Relaxed surfaces of CeBC (Cmcm)

Miller indices refer to the conventional cell with roughly a = 3.8 Å, b = 12.0 Å, c = 3.4 Å. A slab's termination, or an adsorbate's site, needn't be the most stable one. Unless it was free, the lattice is the bulk crystal's, which may come from another functional.

A (111) slab (8 B, 8 C and 8 Ce atoms), relaxed in r2SCAN:
24
Lattice="5.1302 0 0 -1.4239 6.3747 0 0 0 24.1366" pbc="T T F"
C -0.23 1.229 8.091
Ce 2.355 1.161 8.107
B 3.247 6.186 8.205
C 2.332 3.448 8.596
Ce -0.199 3.732 8.58
B 2.293 4.979 8.901
B 1.102 5.668 10.268
C 2.53 0.822 10.508
Ce 0.002 0.59 10.672
C -0.052 3.037 10.945
Ce 2.552 3.238 11.094
B -0.013 4.54 11.306
B -1.139 5.151 12.831
Ce 2.85 0.078 13.043
C 0.325 0.278 13.191
Ce 0.271 2.726 13.465
C 2.872 2.494 13.629
B 2.877 4.022 13.869
B 1.686 4.712 15.235
C 1.647 6.242 15.541
Ce -0.953 5.958 15.557
B 0.732 3.504 15.932
C 0.503 2.087 16.046
Ce 3.048 2.155 16.03

A (111) slab with H added as an adsorbate (16 B, 16 C, 16 Ce and 1 H atoms), relaxed in r2SCAN with the first 24 atoms held:
49
Lattice="3.7063 6.3747 0 -6.5541 6.3747 0 0 0 24.1366" pbc="T T F"
C -0.23 1.229 6.841
C -1.654 7.604 6.841
Ce -4.199 7.535 6.857
Ce 0.931 7.535 6.857
B -1.884 6.186 6.955
B 3.247 6.186 6.955
C -2.798 3.448 7.346
Ce -0.199 3.732 7.33
C -4.222 9.823 7.346
Ce -1.623 10.107 7.33
B -2.837 4.979 7.651
B 2.293 4.979 7.651
B -4.028 5.668 9.018
B 1.102 5.668 9.018
C -4.024 7.197 9.258
C 1.106 7.197 9.258
Ce 0.002 0.59 9.422
Ce -1.422 6.965 9.422
C -0.052 3.037 9.695
C -1.476 9.412 9.695
Ce -2.578 3.238 9.844
Ce -4.002 9.612 9.844
B -0.013 4.54 10.056
B -1.436 10.914 10.056
B -1.14 5.176 11.548
B -2.579 11.519 11.599
Ce -3.728 6.442 11.843
Ce 1.394 6.445 11.783
C -6.243 6.65 11.931
C -1.13 6.69 11.93
Ce 0.333 2.701 12.235
C -2.277 2.53 12.342
Ce -1.205 9.106 12.261
B -2.018 3.977 12.389
C -3.68 8.858 12.447
B -3.734 10.406 12.651
B 1.586 4.708 13.987
Ce -1.024 5.98 14.316
C 1.528 6.25 14.284
Ce -2.53 12.408 14.328
C -3.639 6.293 14.446
B -3.736 4.852 14.632
C 0.408 2.053 14.693
Ce -2.129 2.222 14.803
B 0.462 3.566 14.771
C -1.024 8.447 14.797
Ce -3.649 8.617 14.848
B -0.853 9.873 14.902
H -0.424 4.071 15.544

A (111) slab with H added as an adsorbate (16 B, 16 C, 16 Ce and 1 H atoms), relaxed in r2SCAN with the first 24 atoms held:
49
Lattice="3.7063 6.3747 0 -6.5541 6.3747 0 0 0 24.1366" pbc="T T F"
C -0.23 1.229 6.841
C -1.654 7.604 6.841
Ce -4.199 7.535 6.857
Ce 0.931 7.535 6.857
B -1.884 6.186 6.955
B 3.247 6.186 6.955
C -2.798 3.448 7.346
Ce -0.199 3.732 7.33
C -4.222 9.823 7.346
Ce -1.623 10.107 7.33
B -2.837 4.979 7.651
B 2.293 4.979 7.651
B -4.028 5.668 9.018
B 1.102 5.668 9.018
C -4.024 7.197 9.258
C 1.106 7.197 9.258
Ce 0.002 0.59 9.422
Ce -1.422 6.965 9.422
C -0.052 3.037 9.695
C -1.476 9.412 9.695
Ce -2.578 3.238 9.844
Ce -4.002 9.612 9.844
B -0.013 4.54 10.056
B -1.436 10.914 10.056
B -1.155 5.163 11.554
B -2.588 11.537 11.565
Ce -3.771 6.436 11.835
Ce 1.364 6.427 11.834
C -6.285 6.678 11.934
C -1.15 6.677 11.939
Ce 0.268 2.71 12.236
Ce -1.172 9.083 12.306
C -2.296 2.517 12.373
B -2.065 3.98 12.385
C -3.713 8.886 12.377
B -3.515 10.358 12.393
Ce -1.195 5.998 14.305
Ce -2.614 12.401 14.346
C -3.754 6.341 14.427
C 1.368 6.342 14.449
B -3.855 4.879 14.609
B 1.286 4.884 14.59
C 0.274 2.109 14.8
Ce -2.255 2.331 14.823
B 0.391 3.562 14.85
Ce -3.762 8.684 14.827
C -1.137 8.479 14.917
B -1.024 9.965 14.932
H -1.537 7.918 15.807

A (111) slab with H added as an adsorbate (16 B, 16 C, 16 Ce and 1 H atoms), relaxed in r2SCAN with the first 24 atoms held:
49
Lattice="3.7063 6.3747 0 -6.5541 6.3747 0 0 0 24.1366" pbc="T T F"
C -0.23 1.229 6.841
C -1.654 7.604 6.841
Ce -4.199 7.535 6.857
Ce 0.931 7.535 6.857
B -1.884 6.186 6.955
B 3.247 6.186 6.955
C -2.798 3.448 7.346
Ce -0.199 3.732 7.33
C -4.222 9.823 7.346
Ce -1.623 10.107 7.33
B -2.837 4.979 7.651
B 2.293 4.979 7.651
B -4.028 5.668 9.018
B 1.102 5.668 9.018
C -4.024 7.197 9.258
C 1.106 7.197 9.258
Ce 0.002 0.59 9.422
Ce -1.422 6.965 9.422
C -0.052 3.037 9.695
C -1.476 9.412 9.695
Ce -2.578 3.238 9.844
Ce -4.002 9.612 9.844
B -0.013 4.54 10.056
B -1.436 10.914 10.056
B -2.411 11.486 11.213
B -1.256 5.155 11.605
Ce 1.244 6.403 11.879
Ce -3.828 6.436 11.974
C -1.304 6.678 11.965
C -2.383 2.467 12.345
Ce 0.181 2.833 12.295
Ce -1.363 9.154 12.342
B -2.213 3.96 12.411
C -3.891 8.889 12.552
C -2.926 11.593 12.55
B -3.974 10.403 13.036
B 1.343 4.606 14.215
Ce -1.271 5.906 14.338
C 1.329 6.163 14.524
C -3.854 6.218 14.583
B -3.888 4.747 14.694
Ce 1.361 8.628 14.773
Ce -2.675 12.248 14.816
C 0.179 1.971 14.95
B 0.346 3.41 14.857
C -1.227 8.363 14.877
Ce -3.815 8.529 15.007
B -1.075 9.799 15.012
H 1.042 6.383 15.593

A (111) slab (16 B, 16 C and 16 Ce atoms), relaxed in r2SCAN with the first 24 atoms held:
48
Lattice="3.7063 6.3747 0 -6.5541 6.3747 0 0 0 24.1366" pbc="T T F"
C -0.23 1.229 6.841
C -1.654 7.604 6.841
Ce -4.199 7.535 6.857
Ce 0.931 7.535 6.857
B -1.884 6.186 6.955
B 3.247 6.186 6.955
C -2.798 3.448 7.346
Ce -0.199 3.732 7.33
C -4.222 9.823 7.346
Ce -1.623 10.107 7.33
B -2.837 4.979 7.651
B 2.293 4.979 7.651
B -4.028 5.668 9.018
B 1.102 5.668 9.018
C -4.024 7.197 9.258
C 1.106 7.197 9.258
Ce 0.002 0.59 9.422
Ce -1.422 6.965 9.422
C -0.052 3.037 9.695
C -1.476 9.412 9.695
Ce -2.578 3.238 9.844
Ce -4.002 9.612 9.844
B -0.013 4.54 10.056
B -1.436 10.914 10.056
B -1.141 5.169 11.55
B -2.587 11.524 11.615
Ce 1.394 6.438 11.781
Ce -3.736 6.44 11.856
C -1.136 6.681 11.936
C -6.25 6.654 11.953
Ce 0.318 2.703 12.216
C -2.288 2.526 12.336
Ce -1.205 9.1 12.257
B -2.028 3.976 12.384
C -3.689 8.86 12.444
B -3.72 10.403 12.643
B 1.607 4.733 13.989
Ce -1.015 5.962 14.3
C 1.541 6.274 14.276
Ce -2.524 12.393 14.359
C -3.627 6.281 14.466
B -3.741 4.829 14.604
B 0.63 3.542 14.68
C 0.397 2.129 14.82
Ce -2.184 2.214 14.768
C -1.018 8.417 14.794
Ce -3.58 8.607 14.87
B -0.89 9.863 14.883
